Relaxed point defects in MgSc2C (P63/mmc)

Each is one defect in a periodic cell, named by the atoms that it adds and removes. Nearby atoms may have rearranged, and its site needn't be the most stable one. Unless it was free, the lattice is the bulk crystal's, which may come from another functional.

O in place of one C atom (C17Mg18OSc36, net moment 0.6 μB), relaxed in r2SCAN:
72
Lattice="-9.9589 0 0 4.9794 -8.6246 0 0 0 16.2531" pbc="T T T"
O -4.973 -8.62 0.002
C -1.69 -8.621 0.001
C 1.701 -8.621 0.001
C -6.615 -5.778 0.002
C -3.332 -5.778 0.001
C -4.973 -2.872 0.012
C -8.311 -2.84 0.002
C -1.636 -2.84 0.001
Sc -3.299 -7.654 1.229
Sc 0.005 -7.653 1.222
Sc 3.309 -7.654 1.23
Sc -4.973 -4.793 1.238
Sc -1.645 -4.793 1.222
Sc 1.657 -4.793 1.222
Sc -6.637 -1.911 1.238
Sc -3.31 -1.911 1.238
Sc 0.005 -1.931 1.229
Mg -4.976 -6.721 4.044
Mg -8.309 -0.948 4.043
Mg -1.642 -0.948 4.044
Mg -1.658 -6.707 4.053
Mg 1.665 -6.707 4.053
Mg -6.639 -3.833 4.062
Mg -3.313 -3.833 4.062
Mg 0.003 -3.83 4.053
Mg -4.976 -0.953 4.062
Sc -3.319 -7.666 6.905
Sc 0.001 -7.665 6.906
Sc 3.321 -7.666 6.905
Sc -4.978 -4.791 6.903
Sc -1.658 -4.792 6.906
Sc 1.66 -4.792 6.906
Sc -6.639 -1.916 6.903
Sc -3.318 -1.916 6.903
Sc 0.001 -1.916 6.905
C -6.638 -5.749 8.127
C -3.319 -5.75 8.128
C 0.001 -5.749 8.129
C -8.298 -2.874 8.127
C -4.978 -2.874 8.126
C -1.659 -2.874 8.128
C -9.958 0 8.128
C -6.638 0 8.128
C -3.318 0 8.128
Sc -6.638 -3.832 9.349
Sc -3.319 -3.832 9.349
Sc -4.978 -0.959 9.35
Sc -4.979 -6.708 9.351
Sc -1.659 -6.708 9.353
Sc 1.661 -6.708 9.353
Sc 0.001 -3.832 9.352
Sc -8.298 -0.958 9.351
Sc -1.659 -0.958 9.351
Mg -3.329 -7.672 12.212
Mg 0.004 -7.668 12.194
Mg 3.337 -7.672 12.212
Mg -4.976 -4.792 12.202
Mg -1.659 -4.787 12.194
Mg 1.667 -4.788 12.194
Mg -6.637 -1.914 12.202
Mg -3.315 -1.914 12.202
Mg 0.004 -1.899 12.212
Sc -4.974 -6.687 15.026
Sc -1.658 -6.707 15.018
Sc 1.67 -6.707 15.018
Sc -6.624 -3.825 15.034
Sc -3.323 -3.825 15.034
Sc 0.006 -3.825 15.018
Sc -8.278 -0.964 15.026
Sc -4.974 -0.965 15.034
Sc -1.67 -0.964 15.026
C 0.006 -5.746 16.244
